Relaxed structures from a DFT study of gaseous BH3(thf); name: trihydrido(tetrahydrofuran)boron

They can include metastable forms and fragments. An ion may have rearranged or come apart. Learned potentials proposed many of the starting structures.

The neutral form of BH3(thf) (1 B, 4 C, 11 H and 1 O atoms, singlet), relaxed in ωB97X-D3(BJ):
17
pbc="F F F"
B -2.051 0.882 -0.298
H -2.085 2 0.166
H -2.365 0.803 -1.466
H -2.55 0.026 0.415
C 1.362 -0.932 -0.52
C 1.564 -0.052 0.738
C 0.198 0.591 0.981
O -0.462 0.517 -0.303
C -0.118 -0.771 -0.86
H 1.613 -1.988 -0.343
H 1.989 -0.574 -1.349
H 1.881 -0.637 1.613
H 2.331 0.715 0.557
H -0.416 0.03 1.704
H 0.219 1.649 1.267
H -0.755 -1.529 -0.374
H -0.355 -0.73 -1.93

The cation of BH3(thf) (1 B, 4 C, 11 H and 1 O atoms, charge +1, doublet), relaxed in ωB97X-D3(BJ):
17
pbc="F F F"
B 1.109 -0.275 -1.812
H 0.493 -1.04 -2.629
H 1.76 0.629 -2.209
H 1.534 -1.474 -1.928
C -0.765 -0.472 1.426
C -0.736 1.039 1.162
C 0.409 1.213 0.186
O 0.368 -0.07 -0.596
C -0.528 -1.078 0.057
H 0.034 -0.768 2.122
H -1.724 -0.809 1.843
H -0.563 1.622 2.077
H -1.682 1.381 0.713
H 1.402 1.239 0.656
H 0.3 2.022 -0.546
H 0.017 -2.031 0.048
H -1.428 -1.13 -0.571

The anion of BH3(thf) (1 B, 4 C, 11 H and 1 O atoms, charge -1, doublet), relaxed in ωB97X-D3(BJ):
17
pbc="F F F"
B -0.165 1.173 2.641
H -0.249 2.122 1.884
H -0.208 1.345 3.841
H -0.039 0.05 2.192
C -0.793 0.352 -0.922
C 0.746 0.499 -0.888
C 1.24 -0.949 -0.757
O 0.19 -1.769 -1.27
C -1.007 -1.162 -0.783
H -1.207 0.718 -1.875
H -1.264 0.899 -0.093
H 1.068 1.108 -0.031
H 1.122 0.96 -1.817
H 1.42 -1.193 0.307
H 2.152 -1.171 -1.335
H -1.157 -1.427 0.28
H -1.849 -1.556 -1.375

The neutral form of BH2(thf) (1 B, 4 C, 10 H and 1 O atoms, doublet), relaxed in ωB97X-D3(BJ):
16
pbc="F F F"
B -0.038 1.83 -1.457
H 0.254 1.501 -2.577
H -0.907 2.618 -1.19
C 0.279 -1.519 0.342
C 0.057 -0.502 1.468
C -0.678 0.639 0.774
O -0.316 0.512 -0.634
C 0.573 -0.618 -0.843
H -0.633 -2.11 0.16
H 1.105 -2.215 0.545
H -0.518 -0.909 2.312
H 1.026 -0.15 1.854
H -0.368 1.641 1.099
H -1.773 0.551 0.824
H 1.606 -0.234 -0.847
H 0.331 -1.036 -1.829

The cation of BH2(thf) (1 B, 4 C, 10 H and 1 O atoms, charge +1, singlet), relaxed in ωB97X-D3(BJ):
16
pbc="F F F"
B -2.18 0.485 -0.487
H -2.718 -0.266 -1.231
H -2.619 1.454 0.037
C 1.351 -0.668 -0.375
C 1.225 0.096 0.949
C 0.04 1.011 0.729
O -0.843 0.187 -0.187
C -0.08 -1.003 -0.737
H 1.951 -1.583 -0.277
H 1.811 -0.04 -1.154
H 1.034 -0.592 1.788
H 2.127 0.678 1.185
H -0.57 1.237 1.612
H 0.273 1.921 0.162
H -0.486 -1.874 -0.207
H -0.315 -1.043 -1.807

The anion of BH2(thf) (1 B, 4 C, 10 H and 1 O atoms, charge -1, triplet), relaxed in ωB97X-D3(BJ):
16
pbc="F F F"
B 1.777 2.301 -1.104
H 0.611 2.027 -1.291
H 2.577 1.719 -0.405
C 0.541 -1.009 -0.072
C 0.142 -0.124 1.131
C -1.323 0.234 0.84
O -1.813 -0.797 -0.017
C -0.737 -1.052 -0.922
H 0.827 -2.022 0.255
H 1.376 -0.564 -0.633
H 0.229 -0.679 2.08
H 0.768 0.779 1.185
H -1.378 1.21 0.322
H -1.968 0.264 1.732
H -0.703 -0.263 -1.696
H -0.927 -2.023 -1.405
